Relaxed crystal structures

SrCaBN2F (Pnma), relaxed in r2SCAN:
{"group": "Pnma", "cell": {"a": 9.931, "b": 3.736, "c": 9.566}, "sites": [["Ca", "4c", 0.0312, 0.25, 0.157], ["Sr", "4c", 0.1775, 0.25, 0.5092], ["B", "4c", 0.2199, 0.25, 0.8209], ["N", "4c", 0.1293, 0.25, 0.9247], ["N", "4c", 0.3236, 0.25, 0.7338], ["F", "4c", 0.4501, 0.25, 0.1095]]}

SrMgB2O5 (P21), relaxed in r2SCAN:
{"group": "P2_1", "cell": {"a": 5.478, "b": 5.676, "c": 6.352, "beta": 101.33}, "sites": [["Mg", "2a", 0.2421, 0, 0.0046], ["Sr", "2a", 0.8257, -0.0105, 0.334], ["B", "2a", 0.3005, 0.4923, 0.1289], ["B", "2a", 0.6414, 0.4933, 0.4573], ["O", "2a", 0.4082, 0.6509, 0.0122], ["O", "2a", 0.1082, 0.3519, 0.0317], ["O", "2a", 0.3915, 0.4646, 0.3497], ["O", "2a", 0.8215, 0.5243, 0.3374], ["O", "2a", 0.6906, 0.4718, 0.6711]]}

SrMgB2O5 (P1), relaxed in r2SCAN:
{"group": "P1", "cell": {"a": 5.505, "b": 5.681, "c": 6.29, "alpha": 96.64, "beta": 101.71, "gamma": 88.62}, "sites": [["Mg", "1a", 0.2421, 0, 0.0046], ["Mg", "1a", 0.7656, 0.4722, 0.9867], ["Sr", "1a", 0.8091, 0.977, 0.3413], ["Sr", "1a", 0.1753, 0.4701, 0.6536], ["B", "1a", 0.31, 0.5041, 0.1231], ["B", "1a", 0.7017, 0.9555, 0.8686], ["B", "1a", 0.647, 0.4864, 0.4505], ["B", "1a", 0.3549, 0.9669, 0.5439], ["O", "1a", 0.4219, 0.6473, 0.0101], ["O", "1a", 0.6014, 0.1345, 0.9887], ["O", "1a", 0.1221, 0.3539, 0.0198], ["O", "1a", 0.8986, 0.8257, 0.9623], ["O", "1a", 0.395, 0.504, 0.3484], ["O", "1a", 0.5982, 0.9004, 0.6457], ["O", "1a", 0.8252, 0.5245, 0.3352], ["O", "1a", 0.1744, -0.0229, 0.6643], ["O", "1a", 0.6997, 0.4051, 0.6481], ["O", "1a", 0.3124, 1.0129, 0.3357]]}

SrCdB2O5 (P21/c), relaxed in r2SCAN:
{"group": "P2_1/c", "cell": {"a": 7.244, "b": 5.304, "c": 11.654, "beta": 89.35}, "sites": [["Sr", "4e", 0.1332, 0.1012, 0.1606], ["Cd", "4e", 0.3846, 0.5743, 0.3666], ["B", "4e", 0.1745, 0.0711, 0.408], ["B", "4e", 0.3575, 0.5772, 0.0911], ["O", "4e", 0.1256, 0.2008, 0.8648], ["O", "4e", 0.1541, 0.6449, 0.8474], ["O", "4e", 0.2483, 0.0755, 0.5187], ["O", "4e", 0.4236, 0.4458, 0.1817], ["O", "4e", 0.3788, 0.673, 0.5675]]}

SrCdB2O5 (C2/c), relaxed in r2SCAN:
{"group": "C2/c", "cell": {"a": 7.638, "b": 10.17, "c": 11.145, "beta": 99.2}, "sites": [["Sr", "4e", 0, 0.1309, 0.25], ["Sr", "4e", 0, 0.684, 0.25], ["Cd", "8f", 0.1635, 0.4017, 0.443], ["B", "8f", 0.0929, 0.1362, 0.004], ["B", "8f", 0.2278, 0.4034, 0.1689], ["O", "8f", 0.0612, 0.1949, 0.4763], ["O", "8f", 0.1121, 0.1157, 0.8808], ["O", "8f", 0.1208, 0.4942, 0.627], ["O", "8f", 0.2077, 0.3215, 0.2606], ["O", "8f", 0.2185, 0.0961, 0.0961]]}

SrCdB2O5 (C2/c), relaxed in PBE0:
{"group": "C2/c", "cell": {"a": 7.643, "b": 10.203, "c": 11.19, "beta": 98.85}, "sites": [["Sr", "4e", 0, 0.1346, 0.25], ["Sr", "4e", 0, 0.6832, 0.25], ["Cd", "8f", 0.1656, 0.4021, 0.4431], ["B", "8f", 0.0928, 0.1369, 0.0053], ["B", "8f", 0.228, 0.4028, 0.1679], ["O", "8f", 0.0609, 0.1955, 0.4747], ["O", "8f", 0.1148, 0.1197, 0.8831], ["O", "8f", 0.1217, 0.4952, 0.6263], ["O", "8f", 0.2086, 0.3229, 0.2608], ["O", "8f", 0.2155, 0.0946, 0.0969]]}

SrMgB2O5 (C2/c), relaxed in r2SCAN:
{"group": "C2/c", "cell": {"a": 7.479, "b": 9.428, "c": 11.063, "beta": 97.18}, "sites": [["Sr", "4e", 0, 0.1273, 0.25], ["Sr", "4e", 0, 0.6803, 0.25], ["Mg", "8f", 0.167, 0.4021, 0.4458], ["B", "8f", 0.0856, 0.136, 0.0013], ["B", "8f", 0.2188, 0.4048, 0.1682], ["O", "8f", 0.0735, 0.1986, 0.4794], ["O", "8f", 0.1117, 0.1135, 0.8777], ["O", "8f", 0.101, 0.5014, 0.6101], ["O", "8f", 0.2045, 0.3339, 0.2721], ["O", "8f", 0.2121, 0.0908, 0.0908]]}

SrMgB2O5 (Pbca), relaxed in r2SCAN:
{"group": "Pbca", "cell": {"a": 12.411, "b": 11.367, "c": 5.519}, "sites": [["Sr", "8c", 0.4131, 0.8735, 0.8679], ["Mg", "8c", 0.2619, 0.123, 0.872], ["B", "8c", 0.3211, 0.1273, 0.3861], ["B", "8c", 0.4849, 0.1237, 0.6505], ["O", "8c", 0.2633, 0.048, 0.52], ["O", "8c", 0.2737, 0.1986, 0.2177], ["O", "8c", 0.4328, 0.1376, 0.4238], ["O", "8c", 0.4287, 0.0921, 0.8491], ["O", "8c", 0.5925, 0.1494, 0.649]]}

SrMgB2O5 (P21/c), relaxed in r2SCAN:
{"group": "P2_1/c", "cell": {"a": 12.641, "b": 11.322, "c": 5.526, "beta": 101.31}, "sites": [["Sr", "4e", 0.411, 0.8738, 0.8348], ["Sr", "4e", 0.0911, 0.119, 0.1382], ["Mg", "4e", 0.2618, 0.1269, 0.7526], ["Mg", "4e", 0.2371, 0.8725, 0.2496], ["B", "4e", 0.3237, 0.1259, 0.3004], ["B", "4e", 0.4858, 0.1225, 0.6423], ["B", "4e", 0.1752, 0.8809, 0.714], ["B", "4e", 0.0125, 0.8764, 0.3836], ["O", "4e", 0.2642, 0.0481, 0.4077], ["O", "4e", 0.278, 0.1972, 0.1087], ["O", "4e", 0.4355, 0.1356, 0.391], ["O", "4e", 0.428, 0.0913, 0.813], ["O", "4e", 0.5932, 0.149, 0.6945], ["O", "4e", 0.2261, 0.9534, 0.8992], ["O", "4e", 0.2303, 0.8012, 0.5995], ["O", "4e", 0.063, 0.8892, 0.6355], ["O", "4e", 0.0707, 0.8992, 0.2081], ["O", "4e", 0.907, 0.8423, 0.3375]]}
